Relaxed crystal structures

SrTiSi2O7 (Cmcm), relaxed in HSE06:
{"group": "Cmcm", "cell": {"a": 5.355, "b": 14.563, "c": 7.08}, "sites": [["Sr", "4c", 0, 0.3013, 0.25], ["Ti", "4c", 0, 0.6085, 0.25], ["Si", "8f", 0, 0.1084, 0.525], ["O", "4a", 0, 0, 0], ["O", "4c", 0, 0.4955, 0.25], ["O", "4c", 0, 0.8619, 0.25], ["O", "16h", 0.2498, 0.1531, 0.0618]]}

Ba2TiSi2O8 (P4bm), relaxed in HSE06:
{"group": "P4bm", "cell": {"a": 8.538, "c": 5.256}, "sites": [["Ba", "4c", 0.1731, 0.6731, 0], ["Ti", "2a", 0, 0, 0.4567], ["Si", "4c", 0.3715, 0.8715, 0.4803], ["O", "2a", 0, 0, 0.7745], ["O", "2b", 0.5, 0, 0.3664], ["O", "4c", 0.3726, 0.8726, 0.783], ["O", "8d", 0.0774, 0.2071, 0.3491]]}

RbNaTiO3 (C2/c), relaxed in HSE06:
{"group": "C2/c", "cell": {"a": 5.892, "b": 11.052, "c": 5.527, "beta": 92.29}, "sites": [["Rb", "4e", 0, 0.2331, 0.25], ["Na", "4e", 0, 0.9241, 0.25], ["Ti", "4e", 0, 0.5515, 0.25], ["O", "4e", 0, 0.7094, 0.25], ["O", "8f", 0.2127, 0.4926, 0.4984]]}
